Relaxed structures from a DFT study of the gas-phase ligand exchange WOF4 + Zn(C2H5)2 → WO(C2H5)F3 + Zn(C2H5)F

They can include metastable forms and fragments. Learned potentials proposed many of the starting structures.

A free molecule (2 C, 3 F, 5 H, 1 O and 1 W atoms, singlet), relaxed in ωB97X-D3(BJ):
12
pbc="F F F"
W 1.215 0.804 0.122
C -0.561 -0.179 0.701
H -1.252 0.57 1.117
H -0.314 -0.904 1.491
C -1.142 -0.864 -0.541
H -1.38 -0.135 -1.333
H -0.445 -1.611 -0.956
H -2.076 -1.394 -0.298
F 0.06 2.123 -0.498
F 1.971 -0.889 0.256
F 2.073 0.932 -1.54
O 1.852 1.549 1.481

The products' complex (4 C, 4 F, 10 H, 1 O, 1 W and 1 Zn atoms, singlet), relaxed in ωB97X-D3(BJ):
21
pbc="F F F"
W -1.012 -1.17 -0.45
F 0.366 -1.815 0.621
F -2.139 0.007 -1.337
F 0.492 -0.177 -1.389
F -0.576 0.655 0.699
O -1.336 -2.567 -1.316
Zn 0.903 1.457 -0.187
C -2.409 -1.489 1.099
H -3.387 -1.438 0.588
H -2.351 -0.626 1.78
C -2.254 -2.816 1.846
H -1.273 -2.881 2.341
H -3.03 -2.919 2.62
H -2.341 -3.674 1.162
C 2.296 2.792 -0.421
H 2.923 2.791 0.487
H 1.815 3.785 -0.454
C 3.156 2.566 -1.672
H 3.667 1.589 -1.649
H 3.937 3.339 -1.772
H 2.554 2.59 -2.595

The reactants' complex (4 C, 4 F, 10 H, 1 O, 1 W and 1 Zn atoms, singlet), relaxed in ωB97X-D3(BJ):
21
pbc="F F F"
W 2.206 0.578 0.021
F 3.018 -0.834 -0.857
F 0.908 0.638 -1.341
F 0.962 1.533 1.073
F 3.067 0.12 1.598
O 3.169 1.842 -0.484
Zn -0.734 -0.107 0.451
C -2.373 0.916 0.226
H -2.831 1.069 1.219
H -3.1 0.319 -0.35
C -2.134 2.271 -0.46
H -3.068 2.848 -0.57
H -1.706 2.148 -1.469
H -1.43 2.898 0.111
C 0.619 -1.562 0.716
H 0.137 -1.939 1.641
H 1.67 -1.564 1.049
C 0.443 -2.59 -0.417
H 0.894 -3.564 -0.167
H 0.905 -2.245 -1.355
H -0.622 -2.775 -0.636

The reactants' complex (4 C, 4 F, 10 H, 1 O, 1 W and 1 Zn atoms, singlet), relaxed in ωB97X-D3(BJ):
21
pbc="F F F"
W 2.049 0.886 -1.517
F 1.617 -0.02 -3.071
F 1.551 2.497 -2.289
F 1.855 1.728 0.166
F 1.941 -0.738 -0.573
O 3.705 0.984 -1.677
Zn -0.074 0.341 0.596
C -0.665 0.599 -1.305
H -0.284 1.187 -2.155
H -1.52 1.242 -1.012
C -1.188 -0.756 -1.817
H -0.365 -1.422 -2.117
H -1.764 -1.29 -1.041
H -1.853 -0.642 -2.689
C -0.084 -0.081 2.495
H -0.134 0.871 3.053
H 0.906 -0.509 2.734
C -1.199 -1.028 2.961
H -2.202 -0.612 2.767
H -1.141 -1.233 4.044
H -1.152 -2.003 2.448
